Relaxed structures from a DFT study of gaseous Ga(NMe2)3; name: tris(dimethylamido)gallium

They can include metastable forms and fragments. An ion may have rearranged or come apart. Learned potentials proposed many of the starting structures.

The neutral form of Ga(NMe2)3 (6 C, 1 Ga, 18 H and 3 N atoms, singlet), relaxed in ωB97X-D3(BJ):
28
pbc="F F F"
Ga 0.001 0.003 -0.001
C 1.778 -1.943 -1.172
N 0.741 -0.953 -1.367
C 0.347 -0.796 -2.75
H 2.715 -1.675 -1.701
H 2.015 -2.053 -0.103
H 1.466 -2.938 -1.547
H -0.415 -0.009 -2.851
H -0.075 -1.731 -3.172
H 1.207 -0.51 -3.388
C 2.396 0.302 1.576
N 0.951 0.291 1.53
C 0.332 0.53 2.814
H 2.799 -0.496 2.234
H 2.784 1.267 1.96
H 2.819 0.153 0.571
H 0.589 1.529 3.223
H -0.765 0.472 2.735
H 0.65 -0.221 3.565
C -2.692 0.082 -1.028
N -1.691 0.665 -0.163
C -2.16 1.826 0.56
H -2.301 -0.819 -1.525
H -3.024 0.787 -1.818
H -3.596 -0.219 -0.46
H -1.353 2.255 1.174
H -3.006 1.583 1.236
H -2.511 2.62 -0.129

The cation of Ga(NMe2)3 (6 C, 1 Ga, 18 H and 3 N atoms, charge +1, doublet), relaxed in ωB97X-D3(BJ):
28
pbc="F F F"
Ga -0.098 0.193 0.189
C -0.164 -2.328 -1.455
N 0.582 -1.14 -1.128
C 1.843 -0.963 -1.8
H 0.339 -3.195 -0.985
H -1.192 -2.261 -1.074
H -0.162 -2.501 -2.544
H 2.428 -0.163 -1.328
H 1.641 -0.689 -2.854
H 2.413 -1.907 -1.813
C 1.05 1.718 2.278
N 1.172 0.571 1.383
C 2.281 -0.311 1.711
H 1.973 2.323 2.256
H 0.873 1.402 3.321
H 0.219 2.371 1.97
H 2.189 -0.71 2.737
H 2.322 -1.173 1.027
H 3.244 0.226 1.642
C -2.384 0.506 -1.518
N -1.784 0.628 -0.198
C -2.614 1.353 0.76
H -1.717 -0.027 -2.213
H -2.593 1.497 -1.958
H -3.338 -0.048 -1.467
H -2.132 1.39 1.749
H -3.589 0.849 0.883
H -2.804 2.389 0.429

The anion of Ga(NMe2)3 (6 C, 1 Ga, 18 H and 3 N atoms, charge -1, doublet), relaxed in ωB97X-D3(BJ):
28
pbc="F F F"
Ga -0.221 -0.51 0.237
C 1.824 -2.008 -1.182
N 0.943 -0.874 -1.257
C 0.447 -0.671 -2.592
H 2.727 -1.87 -1.821
H 2.174 -2.161 -0.147
H 1.352 -2.967 -1.508
H -0.232 0.197 -2.612
H -0.113 -1.549 -3.002
H 1.275 -0.474 -3.31
C 2.236 0.438 1.477
N 0.799 0.484 1.536
C 0.322 0.536 2.891
H 2.679 -0.438 2.013
H 2.693 1.343 1.938
H 2.567 0.389 0.427
H 0.673 1.454 3.416
H -0.781 0.545 2.915
H 0.65 -0.329 3.517
C -2.766 0.05 -1.049
N -1.631 0.644 -0.396
C -2.006 1.785 0.394
H -2.46 -0.837 -1.63
H -3.251 0.76 -1.758
H -3.565 -0.286 -0.344
H -1.116 2.21 0.886
H -2.755 1.553 1.192
H -2.464 2.585 -0.232
